Relaxed structures from a DFT study of these cases:
- an O vacancy with added H near the interface of amorphous Al2O3 on amorphous InGaZnO4
- an O vacancy near the interface of amorphous Al2O3 on amorphous InGaZnO4

They can include metastable forms and reference structures, such as a clean host or a free molecule. Learned potentials proposed many of the starting structures, and made any amorphous part.

A periodic cell (Al52Ga20HIn20O157Zn20, charge +3), relaxed in r2SCAN:
270
Lattice="11 0 0 0 11 0 0 0 25.6374" pbc="T T T"
O 7.564 9.494 0.234
Ga 8.293 3.779 0.313
O 0.272 9.935 0.264
In 2.583 3.973 0.492
O 5.679 7.2 0.648
Zn 6.968 0.277 0.692
Zn 3.549 0.551 0.685
Ga 5.695 5.322 1.064
O 8.958 5.359 1.099
In 3.565 7.524 1.095
In 9.401 9.107 1.054
O 5.867 3.263 1.165
In 10.936 6.171 1.181
O 1.386 7.737 1.164
O 3.843 5.39 1.369
O 3.094 2.226 1.64
O 9.088 2.689 1.606
Zn 10.991 2.931 1.641
O 3.32 9.838 1.615
O 0.422 1.006 1.756
Zn 1.444 9.657 1.868
O 0.909 4.516 2.213
O 5.811 0.315 2.365
O 8.758 10.657 2.436
Ga 5.744 2.152 2.55
O 9.616 7.589 2.569
O 6.375 5.607 2.867
Zn 8.421 5.867 2.936
Ga 10.332 0.353 3.058
O 4.243 7.736 3.119
Ga 2.808 2.062 3.426
Zn 8.802 2.939 3.479
O 0.359 9.781 3.525
In 4.24 9.922 3.498
O 7.105 2.162 3.821
O 0.986 6.769 3.796
O 4.554 2.752 3.865
Zn 4.906 4.759 3.896
Ga 1.302 4.923 3.991
Ga 10.68 8.052 4.021
In 7.32 10.953 4.08
O 2.901 0.417 4.188
O 9.312 4.591 4.273
Zn 2.807 7.194 4.298
In 5.978 7.366 4.293
O 1.633 3.052 4.393
O 10.068 1.514 4.469
O 5.969 9.434 4.512
O 3.162 5.26 4.599
O 7.88 6.964 4.995
Zn 1.574 10.278 5.034
O 2.906 8.896 5.186
Ga 5.72 2.486 5.419
O 8.702 10.056 5.418
O 6.097 4.317 5.515
Zn 0.075 2.983 5.625
O 6.56 0.944 5.91
O 0.796 4.903 5.931
In 8.177 5.057 5.92
O 10.623 8.199 5.852
O 5.044 6.914 6.171
In 9.721 0.533 6.389
In 2.761 4.064 6.358
O 4.146 2.371 6.554
In 8.576 8.278 6.578
Zn 0.199 6.525 6.715
O 0.761 10.774 6.746
In 3.795 8.321 6.976
Zn 2.715 0.961 7.133
O 9.753 2.572 7.059
O 1.494 2.514 7.17
Zn 5.587 5.428 7.324
O 9.302 6.352 7.37
O 4.061 10.448 7.425
O 1.68 7.644 7.639
In 6.247 10.85 7.598
O 7.365 4.433 7.775
O 6.975 8.89 7.839
Ga 0.717 9.239 7.791
O 8.363 0.427 8.052
O 3.953 4.544 8.063
In 8.053 2.564 8.409
Ga 4.461 2.733 8.434
O 6.072 1.827 8.605
O 10.04 9.073 8.624
In 0.224 2.926 8.756
Zn 8.442 5.572 8.978
O 4.081 8.32 9.101
O 3.308 1.326 9.194
O 5.883 6.124 9.269
O 1.843 9.754 9.322
Ga 3.748 10.25 9.322
O 9.444 3.873 9.55
Zn 2.188 7.567 9.601
In 6.203 8.158 9.632
O 10.756 1.195 9.856
In 9.187 10.866 9.85
O 5.566 10.382 9.968
O 1.671 3.757 10.052
Ga 9.922 7.918 10.12
Ga 4.604 5.23 10.217
O 8.249 7.109 10.219
O 4.63 3.373 10.313
Zn 1.25 0.188 10.379
O 0.39 6.885 10.36
Zn 6.027 1.364 10.538
O 8.007 1.527 10.573
Ga 2.969 2.637 10.818
O 3.054 6.231 10.793
O 9.794 9.444 11.284
In 1.063 5.197 11.437
In 9.116 3.014 11.487
O 2.268 1.121 11.597
O 3.413 9.258 11.758
Zn 7.41 6.331 11.921
O 5.288 5.755 12.002
Ga 4.159 7.352 11.994
O 5.899 8.285 11.994
Zn 5.131 10.195 12.124
O 5.222 1.115 12.275
O 10.872 3.542 12.311
O 8.125 4.617 12.35
O 3.136 3.265 12.724
Ga 9.823 8.918 13.061
O 8.335 7.777 13.201
Ga 2.517 1.603 13.32
Ga 2.42 9.174 13.337
Zn 4.444 4.564 13.37
O 0.627 8.385 13.393
O 0.762 5.525 13.5
O 3.193 7.34 13.516
O 8.002 2.025 13.61
Ga 6.104 1.847 13.671
Ga 6.707 8.412 13.794
O 6.044 3.648 13.972
Al 7.808 4.073 13.996
O 1.968 10.943 13.978
Al 0.058 3.975 14.057
O 6.326 10.179 14.069
H 0.514 1.441 14.179
O 0.976 2.285 14.281
Al 0.786 6.962 14.486
O 9.612 10.049 14.515
O 9.438 3.785 14.818
In 9.144 1.046 15.049
O 7.479 5.585 14.963
O 3.2 9.168 15.136
O 4.173 5.608 15.235
O 5.761 7.576 15.226
Al 3.678 7.438 15.32
O 5.343 1.396 15.364
O 10.27 7.209 15.395
O 2 6.708 15.698
Al 6.137 10.847 15.698
O 3.09 3.32 15.764
Al 5.859 5.704 15.809
Al 2.111 10.383 15.782
O 0.72 4.199 15.873
Al 8.717 6.467 15.937
Al 9.933 8.941 15.934
Al 2.504 5.006 16.029
Al 1.413 2.503 16.186
O 7.761 0.225 16.335
O 8.282 8.227 16.286
O 2.265 0.999 16.363
O 10.548 1.88 16.401
Al 4.636 2.726 16.424
O 0.523 9.652 16.355
Al 9.789 3.559 16.672
O 5.773 4.09 16.732
O 5.535 9.666 16.814
Al 6.616 8.201 16.947
O 8.954 5.136 17.111
O 8.078 2.766 17.19
O 6.695 6.373 17.347
O 3.96 7.57 17.282
Al 7.305 4.328 17.596
O 2.756 10.114 17.66
O 2.513 5.152 17.807
Al 7.86 1.141 17.868
Al 4.201 9.21 17.868
O 4.296 1.939 17.951
O 1.525 2.593 18.07
Al 0.981 9.56 18.112
Al 2.646 1.034 18.201
Al 2.736 6.812 18.344
O 10.307 3.494 18.473
O 1.39 7.911 18.538
O 10.23 9.092 18.613
O 6.448 0.508 18.673
Al 10.89 1.791 18.749
Al 1.192 4.3 18.713
O 6.819 8.488 18.711
O 0.912 0.219 18.827
O 9.338 0.807 18.767
O 0.138 5.717 18.896
Al 7.238 6.766 19.155
O 7.517 4.707 19.307
Al 9.474 5.026 19.259
O 8.974 6.806 19.328
Al 10.719 7.419 19.296
Al 5.106 1.487 19.516
O 4.567 9.29 19.632
Al 9.48 10.284 19.691
Al 6.383 9.93 19.825
O 3.341 0.848 19.908
O 3.465 6.7 19.954
O 5.963 6.353 20.319
O 1.908 4.227 20.379
O 0.469 1.923 20.477
O 6.01 2.774 20.461
O 7.991 10.196 20.535
Al 0.998 0.19 20.748
Al 6.16 4.596 20.799
Al 4.863 7.722 20.763
O 2.06 9.734 20.836
O 5.556 0.315 20.905
O 9.804 4.681 20.971
O 0.126 7.455 21.018
Al 3.766 10.412 20.991
Al 2.971 5.467 21.105
O 10.454 10.391 21.104
O 6.234 8.742 21.444
Al 1.318 2.994 21.532
O 4.402 4.554 21.641
Al 6.612 1.632 21.846
Al 1.665 8.171 21.797
Al 0.079 5.777 21.862
O 3.633 8.278 22.002
O 1.853 6.289 22.191
Al 7.595 9.608 22.164
O 8.274 2.337 22.266
O 7.198 4.86 22.295
Al 8.872 4.191 22.412
O 1.021 0.477 22.545
O 2.716 2.45 22.521
O 0.478 4.001 22.672
O 3.868 10.92 22.787
Al 4.162 3.368 22.935
Al 10.613 10.254 22.897
O 6.984 0.093 23.024
O 9.073 9.085 23.005
O 5.62 2.388 23.14
O 9.789 5.943 23.11
Al 2.484 0.854 23.334
O 0.775 8.87 23.29
O 5.027 6.453 23.554
Al 4.145 7.922 23.644
Al 6.582 5.778 23.697
Al 9.282 7.469 23.782
Al 5.351 10.839 23.772
Al 8.723 1.737 23.892
O 10.016 0.548 24.203
O 9.324 3.554 24.215
O 7.577 7.183 24.197
O 5.362 9.13 24.255
Al 0.105 3.964 24.36
O 4.078 3.503 24.696
O 2.829 8.05 24.781
O 2.147 0.542 24.988
Al 5.726 2.657 25.025
Al 1.048 8.413 25.033
O 6.702 4.632 25.086
O 7.512 1.967 25.191
O 0.999 5.179 25.243
O 10.27 7.68 25.248
Al 6.557 8.236 25.21
O 5.203 0.827 25.256
O 0.6 2.603 25.362
Al 0.448 0.768 25.522

A periodic cell (Al52Ga20HIn20O157Zn20, charge +3), relaxed in r2SCAN:
270
Lattice="11 0 0 0 11 0 0 0 25.6374" pbc="T T T"
O 7.57 9.496 0.241
Ga 8.306 3.779 0.318
O 0.284 9.941 0.272
In 2.594 3.971 0.489
Zn 6.969 0.279 0.686
Zn 3.558 0.552 0.677
O 5.696 7.204 0.676
Ga 5.704 5.318 1.075
O 8.968 5.355 1.12
In 3.571 7.517 1.097
In 9.409 9.111 1.06
O 5.869 3.253 1.177
In 10.943 6.171 1.182
O 1.392 7.737 1.174
O 3.851 5.383 1.379
O 3.097 2.226 1.639
O 9.095 2.684 1.61
Zn 10.997 2.933 1.642
O 3.334 9.836 1.606
O 0.436 1.009 1.765
Zn 1.459 9.659 1.871
O 0.912 4.515 2.228
O 5.822 0.314 2.369
O 8.772 10.655 2.446
Ga 5.755 2.148 2.57
O 9.626 7.59 2.579
O 6.375 5.587 2.884
Zn 8.433 5.866 2.955
Ga 10.345 0.352 3.064
O 4.236 7.727 3.125
Ga 2.798 2.054 3.421
Zn 8.797 2.927 3.477
O 0.374 9.78 3.532
In 4.263 9.917 3.483
O 7.108 2.15 3.85
O 0.995 6.766 3.823
O 4.545 2.734 3.884
Zn 4.896 4.742 3.9
Ga 1.311 4.918 4.001
Ga 10.694 8.056 4.025
In 7.328 10.947 4.089
O 2.913 0.404 4.163
O 9.315 4.568 4.291
Zn 2.815 7.191 4.319
In 5.975 7.346 4.289
O 1.64 3.04 4.419
O 10.078 1.509 4.481
O 5.989 9.41 4.495
O 3.16 5.25 4.622
O 7.879 6.935 4.99
Zn 1.598 10.283 5.026
O 2.928 8.903 5.197
O 8.719 10.063 5.423
Ga 5.666 2.459 5.454
O 6.06 4.287 5.535
Zn 0.042 3.001 5.614
O 6.47 0.895 5.903
O 0.787 4.889 5.941
In 8.161 5.026 5.925
O 10.62 8.193 5.862
O 5.038 6.904 6.173
In 9.737 0.539 6.407
In 2.743 4.039 6.375
O 4.097 2.332 6.622
In 8.566 8.269 6.56
Zn 0.176 6.507 6.713
O 0.783 10.767 6.744
O 9.717 2.601 7.046
In 3.801 8.322 6.984
Zn 2.65 0.926 7.205
O 1.482 2.518 7.234
Zn 5.562 5.4 7.314
O 9.282 6.329 7.376
O 4.002 10.446 7.527
O 1.68 7.627 7.615
In 6.199 10.823 7.611
O 7.341 4.4 7.77
O 6.949 8.86 7.799
Ga 0.704 9.213 7.762
O 8.313 0.413 8.015
O 3.932 4.534 8.092
In 8.013 2.529 8.396
Ga 4.396 2.708 8.504
O 6.015 1.809 8.629
O 10.017 9.048 8.582
In 0.164 2.974 8.766
Zn 8.394 5.549 8.976
O 4.093 8.253 9.108
O 5.899 6.09 9.267
O 1.821 9.692 9.341
O 3.254 1.274 9.409
Ga 3.748 10.14 9.438
O 10.769 1.106 9.585
O 9.358 3.837 9.605
Zn 2.174 7.562 9.566
In 6.231 8.127 9.611
In 9.192 10.834 9.795
O 5.609 10.308 9.951
O 1.601 3.803 10.105
Ga 9.902 7.913 10.092
Ga 4.59 5.213 10.192
O 8.235 7.099 10.21
Zn 1.298 0.224 10.283
O 4.551 3.371 10.347
O 0.375 6.89 10.315
Zn 6.013 1.262 10.518
O 7.991 1.454 10.534
O 3.056 6.253 10.781
Ga 2.895 2.634 10.904
O 9.778 9.429 11.249
In 1.141 5.314 11.434
In 8.899 2.991 11.529
O 1.649 1.419 11.655
O 3.46 9.312 11.713
Zn 7.407 6.359 11.938
H 0.402 2.616 12.003
O 5.277 5.704 11.991
Ga 4.216 7.329 11.978
O 5.932 8.239 12.017
Zn 5.189 10.171 12.228
O 5.265 1.095 12.258
O 10.814 3.365 12.281
O 8.219 4.691 12.424
O 3.088 3.186 12.77
Ga 9.849 8.919 13.028
O 8.365 7.774 13.196
O 0.636 8.316 13.33
Ga 2.432 9.146 13.299
Ga 2.182 1.609 13.406
Zn 4.431 4.494 13.38
O 0.629 5.46 13.449
O 8.077 2.022 13.535
O 3.205 7.337 13.46
Ga 6.16 1.83 13.652
Ga 6.755 8.398 13.83
O 6.088 3.638 13.932
O 1.988 10.872 13.935
Al 7.827 4.099 14.044
O 6.357 10.169 14.059
Al 0.07 3.901 14.151
O 0.777 2.269 14.376
Al 0.742 6.915 14.458
O 9.649 10.049 14.472
O 9.429 3.741 14.873
In 9.41 1.106 14.965
O 7.495 5.604 14.984
O 3.204 9.139 15.113
O 4.19 5.609 15.212
O 5.775 7.577 15.229
Al 3.675 7.424 15.293
O 5.42 1.41 15.352
O 10.267 7.216 15.399
O 2.001 6.674 15.62
O 3.099 3.329 15.745
Al 2.129 10.383 15.743
Al 6.247 10.878 15.694
Al 5.864 5.722 15.818
O 0.714 4.241 15.922
Al 9.941 8.966 15.911
Al 2.508 4.996 16.041
Al 8.721 6.489 15.973
O 7.89 0.307 16.245
Al 1.38 2.492 16.154
O 2.278 1.005 16.321
O 8.283 8.257 16.27
O 0.534 9.665 16.332
Al 4.654 2.731 16.388
O 10.555 1.899 16.574
Al 9.78 3.573 16.747
O 5.784 4.107 16.718
O 5.585 9.694 16.79
Al 6.626 8.211 16.951
O 8.965 5.164 17.142
O 8.085 2.814 17.252
O 3.97 7.585 17.261
O 6.712 6.387 17.355
Al 7.297 4.361 17.624
O 2.78 10.129 17.623
Al 7.918 1.153 17.826
O 2.532 5.18 17.808
Al 4.227 9.236 17.834
O 4.33 1.944 17.913
O 1.564 2.613 18.056
Al 1 9.58 18.085
Al 2.669 1.059 18.168
Al 2.758 6.835 18.35
O 10.339 3.532 18.521
O 1.415 7.938 18.528
O 6.495 0.516 18.63
O 10.251 9.109 18.6
Al 10.911 1.798 18.693
Al 1.204 4.313 18.709
O 6.832 8.499 18.71
O 0.941 0.227 18.809
O 9.354 0.817 18.783
O 0.163 5.75 18.902
Al 7.256 6.785 19.178
O 7.522 4.754 19.329
Al 9.499 5.061 19.273
O 8.994 6.839 19.34
Al 10.746 7.447 19.297
Al 5.147 1.508 19.476
O 4.582 9.312 19.611
Al 9.498 10.295 19.686
Al 6.405 9.951 19.808
O 3.378 0.876 19.872
O 3.478 6.717 19.956
O 5.972 6.381 20.337
O 6.026 2.798 20.449
O 1.92 4.244 20.379
O 0.492 1.929 20.451
O 8.01 10.192 20.53
Al 1.008 0.203 20.732
Al 6.171 4.62 20.808
Al 4.866 7.75 20.759
O 2.094 9.762 20.842
O 5.588 0.341 20.873
O 9.814 4.715 20.982
O 0.153 7.478 21.02
Al 3.792 10.461 20.957
Al 2.981 5.481 21.108
O 10.475 10.387 21.097
O 6.231 8.77 21.446
Al 1.325 3 21.518
O 4.416 4.575 21.648
Al 6.625 1.653 21.835
Al 1.69 8.19 21.801
Al 0.094 5.797 21.867
O 3.639 8.26 22.013
O 1.863 6.295 22.2
Al 7.606 9.619 22.158
O 8.288 2.351 22.268
O 7.212 4.872 22.308
Al 8.888 4.204 22.418
O 1.027 0.495 22.536
O 2.728 2.46 22.513
O 0.481 3.997 22.67
O 3.89 10.938 22.765
Al 4.173 3.377 22.932
Al 10.629 10.264 22.89
O 6.993 0.105 23.016
O 9.083 9.094 23.006
O 5.635 2.403 23.136
O 9.812 5.956 23.125
Al 2.497 0.86 23.319
O 0.791 8.885 23.296
O 5.037 6.449 23.604
Al 6.596 5.779 23.714
Al 4.152 7.917 23.653
Al 9.291 7.481 23.787
Al 5.363 10.839 23.764
Al 8.732 1.743 23.892
O 10.028 0.554 24.204
O 9.334 3.562 24.225
O 7.59 7.186 24.21
O 5.367 9.132 24.261
Al 0.117 3.965 24.358
O 4.088 3.503 24.697
O 2.835 8.049 24.79
O 2.159 0.545 24.976
Al 5.735 2.657 25.027
Al 1.056 8.42 25.037
O 6.714 4.631 25.105
O 5.212 0.827 25.249
O 7.521 1.969 25.192
Al 6.561 8.236 25.22
O 1.009 5.177 25.251
O 10.279 7.689 25.255
O 0.611 2.606 25.368
Al 0.461 0.771 25.52

A periodic cell (Al52Ga20HIn20O157Zn20, charge +3), relaxed in r2SCAN:
270
Lattice="11 0 0 0 11 0 0 0 25.6374" pbc="T T T"
O 7.572 9.501 0.219
Ga 8.304 3.774 0.312
O 0.274 9.931 0.252
In 2.59 3.96 0.5
Zn 6.973 0.28 0.683
Zn 3.555 0.537 0.665
O 5.695 7.209 0.666
In 9.403 9.101 1.049
Ga 5.7 5.32 1.067
O 8.975 5.345 1.112
In 3.572 7.521 1.085
O 5.857 3.249 1.161
In 10.949 6.161 1.183
O 1.39 7.733 1.16
O 3.847 5.388 1.362
O 3.103 2.201 1.644
O 9.09 2.672 1.601
Zn 10.992 2.915 1.632
O 3.319 9.839 1.622
O 0.428 0.99 1.75
Zn 1.442 9.655 1.856
O 0.925 4.488 2.203
O 5.807 0.296 2.358
O 8.758 10.649 2.429
Ga 5.731 2.134 2.543
O 9.609 7.583 2.561
O 6.374 5.584 2.871
Zn 8.428 5.853 2.945
Ga 10.332 0.344 3.051
O 4.251 7.721 3.111
Ga 2.805 2.032 3.43
Zn 8.795 2.918 3.473
O 0.351 9.762 3.51
In 4.236 9.903 3.507
O 7.098 2.141 3.808
O 0.965 6.728 3.767
O 4.551 2.724 3.875
Zn 4.909 4.734 3.903
Ga 1.294 4.885 3.991
Ga 10.679 8.03 4.009
In 7.323 10.939 4.071
O 2.905 0.4 4.233
Zn 2.791 7.153 4.237
O 9.319 4.561 4.274
In 5.983 7.344 4.287
O 1.624 3.019 4.39
O 10.061 1.494 4.47
O 5.972 9.417 4.514
O 3.157 5.229 4.598
O 7.889 6.926 4.976
Zn 1.555 10.234 5.019
O 2.873 8.842 5.151
Ga 5.717 2.46 5.428
O 8.699 10.039 5.418
O 6.099 4.285 5.516
Zn 0.07 2.959 5.628
O 10.626 8.171 5.842
O 6.614 0.954 5.926
O 0.797 4.879 5.927
In 8.182 5.018 5.923
O 5.056 6.848 6.158
In 9.708 0.522 6.395
In 2.765 4.04 6.368
O 4.146 2.339 6.568
In 8.581 8.244 6.552
Zn 0.195 6.494 6.72
O 0.754 10.747 6.731
In 3.77 8.236 6.927
Zn 2.713 0.914 7.032
O 9.735 2.569 7.059
O 1.489 2.507 7.172
Zn 5.583 5.353 7.323
O 4.121 10.362 7.301
O 9.296 6.324 7.37
O 1.664 7.595 7.638
In 6.279 10.804 7.568
O 7.366 4.394 7.775
O 6.988 8.839 7.803
Ga 0.711 9.203 7.778
O 8.376 0.395 8.078
O 3.953 4.479 8.105
In 8.043 2.528 8.429
Ga 4.39 2.636 8.491
O 6.043 1.784 8.647
O 10.046 9.055 8.648
In 0.213 2.974 8.745
Zn 8.431 5.546 8.98
O 4.081 8.257 9.046
O 3.245 1.152 9.078
Ga 3.764 10.188 9.172
O 5.875 6.066 9.273
O 1.857 9.716 9.264
O 9.427 3.868 9.57
Zn 2.171 7.582 9.628
In 6.199 8.101 9.577
O 10.825 1.203 9.801
O 5.559 10.299 9.911
In 9.284 10.857 9.866
Zn 1.478 0.369 10.125
O 1.63 3.81 10.079
Ga 9.886 7.906 10.143
Ga 4.56 5.197 10.194
O 8.21 7.082 10.229
O 4.546 3.324 10.365
O 0.369 6.901 10.402
Zn 6.102 1.272 10.542
O 8.069 1.508 10.564
O 3.033 6.21 10.799
Ga 2.895 2.817 11.028
O 9.711 9.396 11.333
In 9.129 3.007 11.52
In 1.018 5.239 11.518
O 2.319 1.174 11.59
O 3.309 9.162 11.708
Zn 7.381 6.279 11.939
Zn 4.965 10.158 11.937
O 5.269 5.72 12.01
Ga 4.128 7.297 12.024
O 5.817 8.321 12.093
O 5.383 0.971 12.281
O 10.896 3.541 12.333
O 8.156 4.606 12.402
O 2.887 3.367 12.843
Ga 9.799 8.806 13.092
Ga 1.983 1.618 13.314
O 8.306 7.698 13.251
Ga 2.355 9.136 13.31
Zn 4.404 4.491 13.41
O 3.135 7.305 13.526
O 0.563 8.349 13.46
O 8.101 2.02 13.611
O 0.615 5.564 13.579
Ga 6.209 1.745 13.687
Ga 6.668 8.398 13.811
O 6.041 3.568 13.932
O 1.834 10.87 13.914
Al 7.801 4.037 14.034
Al 0.048 3.949 14.112
O 6.819 10.156 14.275
O 0.653 2.231 14.408
H 8.419 10.057 14.519
Al 0.72 6.968 14.609
O 9.44 10.009 14.571
O 9.423 3.749 14.919
In 9.488 1.263 15.027
O 7.466 5.56 14.994
O 3.207 9.188 15.089
O 4.16 5.611 15.239
O 5.725 7.57 15.238
Al 3.664 7.453 15.311
O 5.486 1.362 15.4
O 10.262 7.262 15.586
O 2.005 6.728 15.749
Al 2.107 10.428 15.685
O 3.1 3.33 15.759
Al 5.836 5.692 15.816
Al 6.384 10.895 15.828
O 0.722 4.243 15.943
Al 8.682 6.493 15.964
Al 2.515 5.008 16.057
Al 1.393 2.517 16.17
O 2.278 1.024 16.315
O 8.209 8.232 16.324
Al 9.902 8.94 16.314
O 0.529 9.723 16.297
O 8.029 0.344 16.355
Al 4.665 2.709 16.368
O 10.592 1.939 16.67
O 5.783 4.081 16.714
Al 9.815 3.637 16.777
O 5.588 9.704 16.811
Al 6.545 8.168 16.958
O 8.959 5.203 17.17
O 8.111 2.863 17.295
O 3.976 7.626 17.281
O 6.659 6.351 17.368
Al 7.283 4.395 17.627
O 2.789 10.164 17.62
O 2.547 5.189 17.829
Al 4.229 9.272 17.848
Al 7.953 1.224 17.896
O 4.341 1.939 17.904
Al 1.053 9.631 18.03
O 1.593 2.626 18.081
Al 2.687 1.085 18.16
Al 2.731 6.864 18.33
O 10.157 9.129 18.358
O 10.367 3.571 18.549
O 1.382 7.991 18.518
O 6.508 0.535 18.618
Al 10.928 1.828 18.697
Al 1.211 4.332 18.713
O 6.785 8.478 18.716
O 0.924 0.225 18.806
O 9.369 0.87 18.855
O 0.168 5.781 18.872
Al 7.243 6.783 19.193
O 7.52 4.789 19.34
Al 9.497 5.093 19.262
O 8.991 6.881 19.34
Al 10.743 7.454 19.265
Al 5.153 1.525 19.468
O 4.575 9.341 19.619
Al 9.5 10.295 19.631
Al 6.403 9.95 19.802
O 3.38 0.899 19.869
O 3.446 6.75 19.946
O 6.03 2.815 20.439
O 1.902 4.266 20.387
O 5.951 6.388 20.351
O 0.502 1.925 20.456
O 8.024 10.16 20.495
Al 1.013 0.197 20.716
Al 6.161 4.631 20.817
Al 4.853 7.766 20.751
O 2.115 9.772 20.835
O 5.601 0.358 20.859
Al 3.8 10.489 20.95
O 9.812 4.742 20.968
O 0.16 7.499 20.982
O 10.502 10.314 21.031
Al 2.974 5.502 21.101
O 6.221 8.787 21.438
Al 1.318 3.012 21.516
O 4.399 4.578 21.645
Al 6.626 1.67 21.83
Al 1.698 8.197 21.786
Al 0.088 5.813 21.853
O 3.635 8.25 22.016
Al 7.606 9.623 22.139
O 1.848 6.307 22.194
O 8.29 2.361 22.256
O 7.211 4.878 22.307
Al 8.896 4.221 22.411
O 1.01 0.471 22.519
O 2.711 2.457 22.512
O 0.459 4 22.662
O 3.892 10.948 22.752
Al 4.156 3.378 22.93
Al 10.624 10.244 22.858
O 6.995 0.11 22.996
O 9.082 9.094 22.982
O 5.627 2.413 23.124
O 9.803 5.969 23.106
Al 2.481 0.85 23.306
O 0.785 8.872 23.279
O 5.033 6.444 23.608
Al 6.594 5.78 23.715
Al 4.151 7.914 23.651
Al 9.285 7.485 23.78
Al 5.365 10.841 23.752
Al 8.733 1.747 23.88
O 10.021 0.547 24.178
O 9.332 3.566 24.218
O 7.585 7.192 24.199
O 5.364 9.134 24.25
Al 0.118 3.957 24.356
O 4.077 3.495 24.694
O 2.833 8.06 24.783
O 2.152 0.53 24.963
Al 5.728 2.656 25.018
Al 1.049 8.412 25.024
O 6.714 4.635 25.102
O 5.211 0.825 25.237
O 7.517 1.97 25.178
O 1.01 5.17 25.242
O 10.275 7.681 25.244
Al 6.557 8.241 25.21
O 0.606 2.591 25.355
Al 0.452 0.757 25.503
